Relaxed structures: Pnma MoO3(100) on Pm-3m TlBr(110)

3 cells of MoO3(100) on 2 of TlBr(110), with [001] along [001]; the film is strained by +1.3% and +1.1% in the plane and −0.8% along its normal. The learned potential PET-MAD placed the film on the substrate, for up to three pairs of terminations. DFT then relaxed up to 6 Å on each side of the interface, with the rest of the substrate held and the rest of the film rigid, and the same atoms of each slab alone.

The interface (14 Br, 18 Mo, 54 O and 14 Tl atoms), relaxed in r2SCAN+rVV10:
100
Lattice="3.9523 0 0 0 11.1787 0 0 0 53.76" pbc="T T F"
Tl 3.936 5.584 7.245
Tl 3.936 11.173 7.245
Br 1.959 2.802 7.25
Br 1.959 8.392 7.25
Br 1.966 0.004 9.987
Tl 3.947 2.797 9.996
Br 1.966 5.594 9.987
Tl 3.947 8.387 9.996
Tl 0 0 12.867
Br 1.976 2.795 12.867
Tl 0 5.589 12.867
Br 1.976 8.384 12.867
Br 1.976 0 15.662
Tl 0 2.795 15.662
Br 1.976 5.589 15.662
Tl 0 8.384 15.662
Tl 0 0 18.457
Br 1.976 2.795 18.457
Tl 0 5.589 18.457
Br 1.976 8.384 18.457
Br 1.964 5.58 21.217
Tl 3.932 2.762 21.338
Tl 3.931 8.395 21.331
Br 1.952 11.171 21.355
Tl 3.934 5.574 23.897
Br 1.912 2.804 24.041
Br 1.908 8.354 24.03
Tl 3.891 11.158 24.113
O 3.585 1.701 26.782
O 3.567 5.528 26.772
O 3.587 9.359 26.782
Mo 3.381 1.794 28.439
Mo 3.369 5.529 28.437
Mo 3.382 9.263 28.438
O 1.645 1.805 28.62
O 1.638 5.529 28.618
O 1.646 9.253 28.62
O 3.671 3.666 28.932
O 3.671 7.391 28.931
O 3.67 11.118 28.985
O 3.721 1.807 30.747
O 3.715 5.529 30.731
O 3.721 9.251 30.747
O 1.796 3.671 31.058
O 1.796 7.387 31.058
O 1.801 11.118 31.065
Mo 0.069 3.666 31.258
Mo 0.069 7.392 31.258
Mo 0.074 11.118 31.258
O 3.827 3.667 32.917
O 3.827 7.393 32.917
O 3.827 11.119 32.917
O 1.847 1.802 33.514
O 1.847 5.528 33.514
O 1.847 9.254 33.514
Mo 2.032 1.812 35.178
Mo 2.032 5.538 35.178
Mo 2.032 9.265 35.178
O 3.758 1.863 35.387
O 3.758 5.589 35.387
O 3.758 9.315 35.387
O 1.725 3.692 35.692
O 1.725 7.418 35.692
O 1.725 11.144 35.692
O 1.713 1.823 37.494
O 1.713 5.549 37.494
O 1.713 9.276 37.494
O 3.628 3.658 37.803
O 3.628 7.384 37.803
O 3.628 11.111 37.803
Mo 1.403 3.693 38.009
Mo 1.403 7.419 38.009
Mo 1.403 11.145 38.009
O 1.587 3.699 39.674
O 1.587 7.425 39.674
O 1.587 11.151 39.674
O 3.564 1.837 40.27
O 3.564 5.563 40.27
O 3.564 9.289 40.27
Mo 3.379 1.836 41.933
Mo 3.379 5.562 41.933
Mo 3.379 9.289 41.933
O 1.653 1.834 42.14
O 1.653 5.56 42.14
O 1.653 9.286 42.14
O 3.682 3.697 42.441
O 3.682 7.423 42.441
O 3.682 11.15 42.441
O 3.701 1.834 44.252
O 3.701 5.56 44.252
O 3.701 9.286 44.252
O 1.786 3.696 44.581
O 1.786 7.422 44.581
O 1.786 11.149 44.581
Mo 0.054 3.694 44.773
Mo 0.054 7.42 44.773
Mo 0.054 11.146 44.773
O 3.806 3.697 46.427
O 3.806 7.423 46.427
O 3.806 11.15 46.427

The strained slab of Pnma MoO3(100) alone (18 Mo and 54 O atoms), relaxed in r2SCAN+rVV10:
72
Lattice="3.9523 0 0 0 11.1787 0 0 0 33.6" pbc="T T F"
O 3.556 1.801 7.04
O 3.557 5.528 7.04
O 3.556 9.254 7.04
Mo 3.361 1.801 8.694
Mo 3.361 5.527 8.694
Mo 3.361 9.254 8.694
O 1.63 1.802 8.892
O 1.63 5.529 8.891
O 1.63 9.255 8.892
O 3.667 3.666 9.208
O 3.668 7.392 9.208
O 3.667 11.118 9.208
O 3.71 1.8 11.01
O 3.709 5.526 11.01
O 3.71 9.253 11.01
O 1.791 3.663 11.321
O 1.791 7.39 11.321
O 1.791 11.116 11.32
Mo 0.065 3.663 11.519
Mo 0.065 7.389 11.519
Mo 0.066 11.115 11.519
O 3.823 3.664 13.179
O 3.823 7.39 13.179
O 3.823 11.117 13.179
O 1.842 1.799 13.775
O 1.842 5.526 13.775
O 1.842 9.252 13.775
Mo 2.027 1.81 15.44
Mo 2.027 5.536 15.44
Mo 2.027 9.262 15.44
O 3.753 1.86 15.649
O 3.753 5.586 15.649
O 3.753 9.312 15.649
O 1.72 3.689 15.954
O 1.72 7.415 15.954
O 1.72 11.141 15.954
O 1.708 1.821 17.755
O 1.708 5.547 17.755
O 1.708 9.273 17.755
O 3.624 3.656 18.065
O 3.624 7.382 18.065
O 3.624 11.108 18.065
Mo 1.398 3.69 18.271
Mo 1.398 7.417 18.271
Mo 1.398 11.143 18.271
O 1.582 3.696 19.936
O 1.582 7.422 19.936
O 1.582 11.148 19.936
O 3.559 1.834 20.532
O 3.559 5.56 20.532
O 3.559 9.286 20.532
Mo 3.374 1.834 22.195
Mo 3.374 5.56 22.195
Mo 3.374 9.286 22.195
O 1.648 1.831 22.402
O 1.648 5.558 22.402
O 1.648 9.284 22.402
O 3.677 3.695 22.703
O 3.677 7.421 22.703
O 3.677 11.147 22.703
O 3.696 1.831 24.514
O 3.696 5.558 24.514
O 3.696 9.284 24.514
O 1.781 3.693 24.842
O 1.781 7.42 24.842
O 1.781 11.146 24.842
Mo 0.049 3.691 25.035
Mo 0.049 7.418 25.035
Mo 0.049 11.144 25.035
O 3.802 3.695 26.689
O 3.802 7.421 26.689
O 3.802 11.147 26.689
